Relaxed point defects in La2Hf2O7 (Fd-3m)

Each is one defect in a periodic cell, named by the atoms that it adds and removes. Nearby atoms may have rearranged, and its site needn't be the most stable one. Unless it was free, the lattice is the bulk crystal's, which may come from another functional.

One interstitial Se atom (Hf16La16O56Se, charge -2), loosely relaxed in r2SCAN:
89
Lattice="0 10.7741 0 -10.7741 0 0 0 0 10.7741" pbc="T T T"
La -8.068 2.71 0.02
Hf -2.693 2.699 -0.001
Hf -8.075 8.08 0.001
O -1.405 4.141 0.793
O -6.634 9.368 0.806
O -3.799 6.97 1.108
O -9.426 1.344 1.345
O -1.749 1.38 1.333
O -7.593 6.707 1.35
O -0.776 6.815 1.262
O -9.393 9.022 1.335
O -3.954 9.995 1.263
O -6.207 1.215 1.403
O -4.046 3.194 1.369
O -9.556 4.554 1.397
O -1.297 9.475 1.794
O -7.249 3.521 2.002
La -2.485 5.539 2.524
La -5.21 8.291 2.536
La -8.042 0.037 2.699
Hf -2.647 0.05 2.661
La -10.733 2.726 2.705
Se -5.378 5.406 2.684
Hf -10.727 8.122 2.662
Hf -5.453 2.682 2.76
Hf -8.095 5.315 2.759
O -4.095 1.216 3.517
O -9.558 6.674 3.513
O -1.407 7.281 3.941
O -3.483 9.37 3.941
O -1.35 0.866 4.048
O -1.389 4.089 3.987
O -6.68 9.383 3.992
O -6.787 1.699 4.096
O -9.078 3.98 4.093
O -9.909 9.418 4.05
O -9.438 1.33 4.541
O -4.697 3.526 4.555
O -7.259 6.065 4.562
O -4.066 6.731 4.903
La -10.738 5.38 5.345
La -5.398 0.044 5.358
Hf -8.103 2.668 5.407
La -2.714 2.711 5.369
Hf -5.457 5.32 5.403
La -8.064 8.055 5.374
Hf -2.693 8.08 5.385
Hf -10.773 10.771 5.39
O -1.334 9.44 6.236
O -6.789 3.981 6.385
O -7.241 1.333 6.745
O -0.826 1.342 6.735
O -4.042 1.351 6.735
O -9.439 3.535 6.743
O -9.429 6.728 6.73
O -1.752 6.744 6.699
O -4.027 9.028 6.702
O -9.43 9.945 6.737
O -4.096 4.563 6.864
O -6.218 6.68 6.864
O -1.354 4.03 7.216
O -6.742 9.422 7.216
La -2.672 0.047 8.034
La -5.393 2.732 8.046
La -8.048 5.375 8.038
Hf -2.651 5.417 8.033
La -10.724 8.099 8.03
Hf -5.355 8.124 8.032
Hf -0.003 2.689 8.079
Hf -8.084 10.772 8.081
O -9.432 1.342 8.899
O -3.957 6.817 8.855
O -1.228 9.544 9.304
O -6.743 0.864 9.435
O -1.336 1.849 9.414
O -9.907 4.031 9.43
O -1.299 6.284 9.379
O -8.926 9.44 9.417
O -4.489 9.475 9.379
O -6.686 4.091 9.469
O -3.493 4.139 9.487
O -6.631 7.291 9.489
O -4.03 1.381 9.836
O -9.394 6.747 9.828
La -5.231 5.557 10.565
La -2.559 8.213 10.639
La -10.728 0.047 10.748
Hf -5.356 0.045 10.732
Hf -10.724 5.418 10.729

One interstitial Se atom (Hf16La16O56Se), loosely relaxed in r2SCAN:
89
Lattice="0 10.7741 0 -10.7741 0 0 0 0 10.7741" pbc="T T T"
La -8.085 2.766 0.043
La -2.624 8.087 0.031
La -10.688 10.748 0.002
O -1.405 4.172 0.263
O -6.689 9.467 0.781
O -6.181 1.357 1.328
O -7.247 6.742 1.335
O -0.793 6.701 1.349
O -9.408 8.919 1.339
O -4.024 9.974 1.327
O -9.349 1.37 1.38
O -9.495 4.58 1.361
O -4.011 6.783 1.363
O -1.388 1.073 1.537
O -4.277 3.911 1.47
Se -2.856 2.438 1.66
O -6.857 3.962 1.925
O -1.44 9.289 1.937
Hf -5.455 2.647 2.741
Hf -8.082 5.395 2.681
La -2.715 5.388 2.736
Hf -10.763 8.089 2.685
La -5.376 8.082 2.677
La -8.044 10.771 2.667
La -10.729 2.638 2.8
Hf -2.74 10.7 2.752
O -9.403 6.758 3.584
O -4.241 1.16 3.833
O -6.854 1.862 4.008
O -6.714 6.248 4.021
O -1.309 7.218 4.041
O -3.542 9.316 4.018
O -6.722 9.423 4.031
O -9.91 9.454 4.027
O -4.559 3.941 4.112
O -8.938 4.077 4.051
O -1.463 0.82 4.152
O -1.306 4.075 4.156
O -9.494 1.384 4.513
O -4.005 6.672 4.478
La -10.674 5.499 5.238
La -2.795 2.611 5.277
Hf -8.127 2.716 5.381
Hf -5.378 5.377 5.386
Hf -2.674 8.024 5.369
La -8.058 8.104 5.386
Hf -0.016 10.773 5.402
La -5.412 10.736 5.456
O -6.759 4.044 6.232
O -1.345 9.391 6.234
O -7.288 1.359 6.715
O -0.783 1.415 6.7
O -9.54 3.588 6.689
O -3.945 4.621 6.658
O -1.797 6.619 6.669
O -6.192 6.743 6.727
O -9.388 6.769 6.717
O -4.026 8.87 6.711
O -9.418 9.963 6.734
O -4.048 1.341 6.767
O -6.735 9.425 7.258
La -5.486 2.689 8.043
Hf -8.062 0.002 8.09
Hf -10.669 2.638 8.107
La -8.082 5.413 8.093
Hf -2.747 5.508 8.092
La -10.747 8.089 8.082
Hf -5.381 8.1 8.088
La -2.685 10.7 8.051
O -1.605 3.793 8.16
O -9.357 1.363 8.989
O -4.018 6.812 8.988
O -3.927 4.185 9.315
O -6.686 0.877 9.389
O -1.213 1.512 9.381
O -9.766 4.061 9.399
O -6.768 4.072 9.435
O -1.313 6.439 9.364
O -6.715 7.253 9.42
O -8.902 9.444 9.422
O -1.307 9.417 9.436
O -4.506 9.484 9.384
O -3.981 1.428 9.72
O -9.379 6.783 9.827
Hf -2.526 2.913 9.957
Hf -5.313 0.071 10.724
Hf -10.729 5.449 10.695
La -5.418 5.451 10.769
Hf -8.042 8.114 10.757

One interstitial Se atom (Hf16La16O56Se, charge +2), loosely relaxed in r2SCAN:
89
Lattice="0 10.7741 0 -10.7741 0 0 0 0 10.7741" pbc="T T T"
La -2.624 8.05 0.042
O -1.189 4.011 0.707
O -6.82 9.532 0.816
O -9.17 4.809 1.12
O -6.247 1.393 1.296
O -9.462 1.642 1.293
O -7.104 6.85 1.322
O -9.481 8.924 1.324
O -4.181 9.814 1.31
O -3.895 3.476 1.416
O -0.793 6.635 1.354
O -4.027 6.731 1.354
O -1.755 1.124 1.458
O -6.592 4.114 1.782
O -1.566 9.194 1.955
La -10.45 3.552 2.547
La -8.088 0.066 2.64
Hf -7.869 5.513 2.65
Se -0.378 0.927 2.717
Hf -5.36 2.683 2.673
Hf -0.007 8.021 2.7
La -5.448 8.081 2.665
Hf -2.98 10.512 2.685
La -2.799 5.396 2.787
O -4.039 1.288 3.517
O -9.413 6.647 3.483
O -8.643 4.066 3.933
O -6.74 1.803 3.991
O -6.65 6.34 4.037
O -6.797 9.472 3.986
O -1.481 0.453 4.096
O -4.556 4.008 4.058
O -1.361 4.064 4.075
O -1.336 7.197 4.09
O -9.934 9.318 4.126
O -3.719 9.321 4.076
O -9.477 1.293 4.553
O -3.989 6.658 4.577
Hf -8.072 2.679 5.345
La -8.092 8.064 5.335
La -2.661 2.648 5.363
Hf -5.374 5.365 5.417
Hf -2.696 8.041 5.419
La -5.438 10.761 5.398
La -0.113 5.438 5.515
Hf -10.696 10.648 5.54
O -6.73 4.013 6.237
O -1.336 9.376 6.304
O -9.462 3.541 6.627
O -7.201 1.341 6.686
O -4.022 1.333 6.714
O -0.849 1.33 6.694
O -4.038 4.509 6.749
O -6.232 6.71 6.738
O -1.851 6.705 6.741
O -9.433 6.756 6.717
O -4.014 8.909 6.756
O -9.387 9.864 6.8
O -1.358 4.033 7.236
O -6.706 9.432 7.192
Hf -10.752 2.702 8.032
La -5.369 2.721 8.016
La -8.044 5.418 8.027
Hf -7.998 0.019 8.055
Hf -2.709 5.38 8.081
La -10.761 8.095 8.098
Hf -5.383 8.077 8.074
La -2.731 10.737 8.117
O -9.375 1.371 8.863
O -4.052 6.706 8.915
O -9.881 4.09 9.315
O -6.679 0.916 9.364
O -1.277 1.821 9.445
O -6.667 4.088 9.364
O -1.35 6.305 9.385
O -6.73 7.251 9.424
O -4.553 9.448 9.4
O -8.874 9.51 9.439
O -3.487 4.025 9.458
O -1.309 9.457 9.465
O -9.426 6.836 9.807
O -3.96 1.319 9.999
La -10.608 0.067 10.591
Hf -10.724 5.475 10.609
Hf -5.416 0.025 10.716
Hf -2.644 2.733 10.746
La -7.981 2.76 10.715
La -5.358 5.46 10.714
Hf -8.083 8.135 10.757

One interstitial Se atom (Hf16La16O56Se, charge +4), loosely relaxed in r2SCAN:
89
Lattice="0 10.7741 0 -10.7741 0 0 0 0 10.7741" pbc="T T T"
Hf -2.707 2.719 0.014
Hf -8.055 8.065 0.013
O -1.375 4.104 0.83
O -6.67 9.396 0.828
O -3.922 6.851 1.235
O -6.321 1.316 1.294
O -9.421 1.352 1.335
O -9.452 4.455 1.294
O -0.716 6.744 1.335
O -4.03 10.052 1.334
O -1.849 1.392 1.371
O -4.134 3.565 1.444
O -7.217 6.642 1.431
O -9.381 8.929 1.369
O -1.325 9.446 1.792
O -6.698 4.071 2.187
La -2.445 5.532 2.552
La -5.248 8.322 2.553
Hf -5.348 2.329 2.654
La -0.027 2.637 2.711
Hf -8.433 5.427 2.653
Hf -10.77 8.156 2.689
La -8.136 10.743 2.711
Hf -2.617 10.773 2.688
Se -5.564 5.189 2.888
O -3.989 1.313 3.627
O -9.452 6.787 3.626
O -1.32 0.863 4.045
O -6.726 1.778 4.029
O -8.994 4.05 4.029
O -4.868 4.064 4.017
O -1.392 4.054 4.023
O -6.694 5.904 4.006
O -1.374 7.255 3.976
O -6.717 9.384 4.024
O -3.517 9.391 3.972
O -9.911 9.455 4.045
O -9.425 1.351 4.549
O -4.126 6.636 4.53
Hf -8.088 2.687 5.391
La -0.029 5.364 5.436
Hf -2.706 8.065 5.361
La -8.144 8.208 5.449
La -5.408 10.746 5.44
Hf -0.003 10.772 5.394
La -2.57 2.629 5.453
Hf -5.349 5.426 5.75
O -1.364 9.41 6.19
O -6.727 4.05 6.305
O -0.869 1.34 6.738
O -7.252 1.35 6.727
O -4.04 1.352 6.724
O -9.425 3.523 6.727
O -9.424 6.735 6.724
O -1.846 6.707 6.688
O -4.067 8.925 6.685
O -9.434 9.904 6.737
O -3.992 4.453 6.77
O -6.321 6.786 6.764
O -1.32 4.034 7.218
O -6.741 9.454 7.219
La -2.677 0.023 8.053
La -5.403 2.638 8.11
Hf -0.004 2.683 8.081
La -8.133 5.367 8.11
Hf -2.618 5.39 8.081
La -10.756 8.099 8.062
Hf -5.383 8.156 8.079
Hf -8.092 10.771 8.081
O -4.03 6.745 8.808
O -9.436 1.339 8.947
O -6.741 0.861 9.398
O -1.365 1.891 9.444
O -9.911 4.033 9.397
O -1.325 6.282 9.406
O -8.888 9.411 9.442
O -4.489 9.45 9.403
O -1.296 9.484 9.368
O -6.714 4.058 9.474
O -3.518 4.107 9.464
O -6.668 7.258 9.459
O -4.067 1.394 9.928
O -9.382 6.709 9.92
La -5.249 5.53 10.532
La -8.143 2.632 10.642
Hf -5.384 0 10.696
Hf -10.77 5.389 10.697
La -2.622 8.152 10.702
La -10.753 0.018 10.752

One interstitial Se atom (Hf16La16O56Se, charge -1, atomic moments summing to 0.8 μB), loosely relaxed in r2SCAN:
89
Lattice="0 10.7741 0 -10.7741 0 0 0 0 10.7741" pbc="T T T"
La -8.047 2.728 0.073
O -1.403 4.137 0.786
O -6.639 9.371 0.797
O -3.831 6.941 1.14
O -1.736 1.371 1.333
O -0.739 6.805 1.272
O -9.404 9.035 1.335
O -3.963 10.035 1.271
O -6.266 1.232 1.384
O -9.414 1.355 1.359
O -4.048 3.13 1.369
O -9.544 4.497 1.383
O -7.662 6.707 1.352
O -1.315 9.457 1.81
O -7.1 3.671 2.056
La -2.399 5.533 2.534
Se -5.231 5.556 2.528
La -5.223 8.386 2.545
La -8.089 0.006 2.73
Hf -2.633 0.052 2.672
Hf -5.433 2.607 2.741
La -10.762 2.678 2.734
Hf -8.17 5.335 2.74
Hf -10.725 8.136 2.673
O -4.078 1.23 3.576
O -9.542 6.694 3.576
O -1.402 7.286 3.946
O -3.476 9.373 3.945
O -1.34 0.868 4.047
O -1.386 4.067 4.015
O -9.907 9.43 4.048
O -6.708 9.385 4.018
O -6.787 1.687 4.095
O -9.089 3.983 4.094
O -4.745 3.675 4.405
O -7.102 6.02 4.406
O -9.437 1.333 4.547
O -4.062 6.725 4.959
La -5.43 0.009 5.401
Hf -8.091 2.681 5.396
La -2.766 2.729 5.352
La -10.765 5.351 5.4
La -8.046 8.003 5.354
Hf -2.688 8.085 5.391
Hf -10.773 10.772 5.404
Hf -5.434 5.339 5.473
O -1.333 9.44 6.249
O -6.788 3.984 6.394
O -7.246 1.333 6.743
O -0.839 1.345 6.733
O -4.055 1.358 6.721
O -9.439 3.527 6.743
O -9.415 6.718 6.721
O -1.739 6.744 6.71
O -4.028 9.038 6.711
O -9.427 9.934 6.733
O -4.078 4.504 6.848
O -6.272 6.695 6.849
O -1.343 4.032 7.215
O -6.74 9.433 7.215
La -2.659 0.048 8.03
Hf -2.636 5.407 8.031
La -10.722 8.113 8.028
Hf -5.365 8.138 8.03
La -5.423 2.682 8.07
Hf -0.001 2.676 8.078
La -8.096 5.344 8.069
Hf -8.098 10.773 8.08
O -3.967 6.807 8.82
O -9.429 1.345 8.912
O -1.254 9.517 9.333
O -6.741 0.866 9.422
O -1.335 1.836 9.413
O -9.905 4.032 9.421
O -1.316 6.27 9.397
O -8.939 9.441 9.415
O -4.503 9.458 9.396
O -6.707 4.066 9.466
O -3.488 4.135 9.483
O -6.636 7.294 9.486
O -4.031 1.371 9.82
O -9.405 6.747 9.813
La -5.237 5.545 10.478
La -10.725 0.049 10.738
Hf -5.367 0.048 10.716
Hf -10.722 5.407 10.715
La -2.574 8.199 10.655
Hf -2.689 2.691 10.768
Hf -8.084 8.085 10.769

One interstitial Se atom (Hf16La16O56Se, charge +1, atomic moments summing to 0.8 μB), loosely relaxed in r2SCAN:
89
Lattice="0 10.7741 0 -10.7741 0 0 0 0 10.7741" pbc="T T T"
La -8.091 2.737 0.011
La -5.419 5.445 0.004
La -2.66 8.081 0.008
La -10.708 10.743 0.003
O -1.424 4.034 0.386
O -6.692 9.468 0.79
O -6.167 1.381 1.321
O -7.24 6.754 1.34
O -9.404 8.921 1.341
O -3.999 9.997 1.317
O -9.354 1.361 1.375
O -9.509 4.564 1.382
O -0.817 6.664 1.376
O -4.022 6.793 1.368
O -1.408 1.158 1.517
O -4.218 3.922 1.48
Se -2.808 2.527 1.679
O -6.844 3.998 1.88
O -1.396 9.314 1.886
Hf -5.524 2.693 2.749
Hf -8.088 5.413 2.68
Hf -10.749 8.078 2.68
La -5.399 8.068 2.677
La -8.066 10.752 2.662
La -10.674 2.663 2.815
La -2.707 5.462 2.774
Hf -2.697 10.633 2.757
O -9.403 6.758 3.579
O -4.174 1.219 3.66
O -6.831 1.857 4.032
O -6.71 6.248 4.016
O -1.31 7.247 4.048
O -3.537 9.332 4.034
O -6.718 9.434 4.034
O -9.914 9.452 4.019
O -1.447 0.805 4.132
O -4.578 3.951 4.112
O -8.908 4.078 4.055
O -1.292 4.094 4.159
O -9.476 1.383 4.522
O -4.006 6.686 4.502
La -2.771 2.627 5.262
La -10.662 5.504 5.251
Hf -8.126 2.718 5.406
Hf -5.384 5.38 5.391
Hf -2.67 8.029 5.399
La -8.05 8.117 5.411
La -5.396 10.762 5.414
Hf -0.01 10.772 5.397
O -1.338 9.392 6.248
O -6.761 4.05 6.25
O -4.044 1.347 6.726
O -7.278 1.359 6.72
O -0.797 1.429 6.677
O -9.545 3.593 6.692
O -3.942 4.599 6.653
O -1.791 6.618 6.683
O -6.204 6.746 6.729
O -9.388 6.774 6.731
O -4.028 8.883 6.714
O -9.417 9.952 6.733
O -6.719 9.444 7.222
La -5.491 2.688 8.031
La -2.688 10.687 8.027
Hf -10.673 2.621 8.1
La -8.085 5.412 8.099
Hf -2.768 5.499 8.091
La -10.752 8.077 8.1
Hf -5.39 8.105 8.082
Hf -8.06 10.769 8.085
O -1.62 3.777 8.182
O -9.356 1.356 8.974
O -4.026 6.815 8.972
O -3.93 4.182 9.324
O -6.693 0.871 9.394
O -1.218 1.485 9.358
O -9.807 4.042 9.416
O -6.77 4.069 9.434
O -1.341 6.367 9.405
O -6.732 7.252 9.411
O -8.908 9.428 9.413
O -1.32 9.402 9.433
O -4.515 9.475 9.39
O -3.983 1.419 9.712
Hf -2.545 2.872 9.91
O -9.407 6.753 9.888
Hf -5.323 0.065 10.73
Hf -10.749 5.418 10.714
Hf -8.049 8.11 10.756

One interstitial Se atom (Hf16La16O56Se, charge +3, atomic moments summing to 0.8 μB), loosely relaxed in r2SCAN:
89
Lattice="0 10.7741 0 -10.7741 0 0 0 0 10.7741" pbc="T T T"
Hf -2.643 2.688 0.016
O -1.247 4.004 0.835
O -6.821 9.535 0.791
O -9.287 1.462 1.193
O -6.147 1.399 1.301
O -9.356 4.675 1.311
O -4.013 6.739 1.344
O -0.879 6.68 1.315
O -7.187 6.812 1.347
O -9.535 8.899 1.277
O -4.182 9.832 1.308
O -3.965 3.536 1.376
O -1.787 1.237 1.508
O -6.689 4.105 1.81
O -1.595 9.243 2.051
La -7.866 0.128 2.556
La -10.551 3.016 2.573
Hf -0.017 7.898 2.619
Se -0.269 0.115 2.742
Hf -5.377 2.766 2.682
La -2.713 5.367 2.708
Hf -8 5.469 2.682
La -5.416 8.021 2.71
Hf -3.066 10.697 2.656
O -4.098 1.354 3.592
O -9.358 6.828 3.563
O -10.186 9.675 3.835
O -1.42 0.473 4.031
O -6.789 1.895 3.954
O -1.309 4.005 4.027
O -8.877 4.106 4
O -4.508 4.054 4.049
O -6.678 6.262 4.044
O -6.773 9.458 4.007
O -1.301 7.182 4.065
O -3.685 9.405 4.063
O -3.999 6.717 4.543
O -9.514 1.416 4.67
La -5.398 0 5.416
Hf -8.079 2.727 5.375
La -2.727 2.784 5.428
Hf -5.354 5.387 5.402
La -0.005 5.411 5.408
La -7.938 8.028 5.439
Hf -2.673 8.072 5.391
Hf -10.718 0.039 5.655
O -6.707 4.052 6.236
O -1.304 9.415 6.283
O -7.178 1.354 6.671
O -4.014 1.35 6.722
O -0.921 1.386 6.737
O -9.414 3.609 6.718
O -4.015 4.521 6.74
O -6.223 6.748 6.722
O -1.844 6.738 6.734
O -9.404 6.752 6.716
O -3.993 8.92 6.746
O -9.336 9.851 6.676
O -1.333 4.068 7.199
O -6.669 9.435 7.194
Hf -7.986 0.015 8.021
La -5.356 2.727 8.031
Hf -10.755 2.764 8.06
La -8.047 5.405 8.056
Hf -2.677 5.389 8.089
La -0.02 8.036 8.08
Hf -5.351 8.076 8.083
La -2.722 10.751 8.102
O -9.407 1.341 8.745
O -4.024 6.724 8.937
O -6.704 0.914 9.366
O -9.874 4.042 9.414
O -6.647 4.102 9.371
O -1.325 6.257 9.401
O -6.712 7.263 9.425
O -4.518 9.441 9.401
O -1.312 9.445 9.445
O -8.878 9.47 9.371
O -1.26 1.868 9.462
O -3.455 4.022 9.455
O -9.418 6.753 9.871
O -3.971 1.322 9.957
La -10.569 0.101 10.486
Hf -5.41 0.023 10.683
La -7.968 2.796 10.726
Hf -10.747 5.398 10.697
La -5.339 5.444 10.73
Hf -8.093 8.11 10.75
La -2.689 8.077 10.748
